Relaxed crystal structures

Ce2CoIn8 (P4/mmm), relaxed in r2SCAN:
{"group": "P4/mmm", "cell": {"a": 4.657, "c": 12.237}, "sites": [["Ce", "2g", 0, 0, 0.3044], ["Co", "1a", 0, 0, 0], ["In", "2e", 0, 0.5, 0.5], ["In", "2h", 0.5, 0.5, 0.3064], ["In", "4i", 0, 0.5, 0.1174]]}

Co2Pt8As (P4/mmm), relaxed in r2SCAN:
{"group": "P4/mmm", "cell": {"a": 3.882, "c": 11.153}, "sites": [["Co", "2g", 0, 0, 0.3263], ["As", "1a", 0, 0, 0], ["Pt", "2e", 0, 0.5, 0.5], ["Pt", "2h", 0.5, 0.5, 0.328], ["Pt", "4i", 0, 0.5, 0.1505]]}

Co2Pt8Ge (P4/mmm), relaxed in r2SCAN:
{"group": "P4/mmm", "cell": {"a": 3.889, "c": 11.026}, "sites": [["Co", "2g", 0, 0, 0.325], ["Ge", "1a", 0, 0, 0], ["Pt", "2e", 0, 0.5, 0.5], ["Pt", "2h", 0.5, 0.5, 0.3262], ["Pt", "4i", 0, 0.5, 0.1477]]}

Co2Pt8Si (P4/mmm), relaxed in r2SCAN:
{"group": "P4/mmm", "cell": {"a": 3.882, "c": 10.806}, "sites": [["Co", "2g", 0, 0, 0.3239], ["Si", "1a", 0, 0, 0], ["Pt", "2e", 0, 0.5, 0.5], ["Pt", "2h", 0.5, 0.5, 0.3227], ["Pt", "4i", 0, 0.5, 0.137]]}

Co2Pd8Si (P4/mmm), relaxed in r2SCAN:
{"group": "P4/mmm", "cell": {"a": 3.881, "c": 10.658}, "sites": [["Co", "2g", 0, 0, 0.3233], ["Si", "1a", 0, 0, 0], ["Pd", "2e", 0, 0.5, 0.5], ["Pd", "2h", 0.5, 0.5, 0.3192], ["Pd", "4i", 0, 0.5, 0.1339]]}

Co2Pt8Be (P4/mmm), relaxed in r2SCAN:
{"group": "P4/mmm", "cell": {"a": 3.869, "c": 10.504}, "sites": [["Co", "2g", 0, 0, 0.3171], ["Be", "1a", 0, 0, 0], ["Pt", "2e", 0, 0.5, 0.5], ["Pt", "2h", 0.5, 0.5, 0.3169], ["Pt", "4i", 0, 0.5, 0.1304]]}

Co2Pd4Pt4Si (P4/mmm), relaxed in r2SCAN:
{"group": "P4/mmm", "cell": {"a": 3.881, "c": 10.721}, "sites": [["Co", "2g", 0, 0, 0.3248], ["Si", "1a", 0, 0, 0], ["Pt", "2e", 0, 0.5, 0.5], ["Pt", "2h", 0.5, 0.5, 0.32], ["Pd", "4i", 0, 0.5, 0.134]]}

Co2Pd2Pt6Si (P4/mmm), relaxed in r2SCAN:
{"group": "P4/mmm", "cell": {"a": 3.884, "c": 10.765}, "sites": [["Co", "2g", 0, 0, 0.3238], ["Si", "1a", 0, 0, 0], ["Pt", "2e", 0, 0.5, 0.5], ["Pd", "2h", 0.5, 0.5, 0.3221], ["Pt", "4i", 0, 0.5, 0.1377]]}
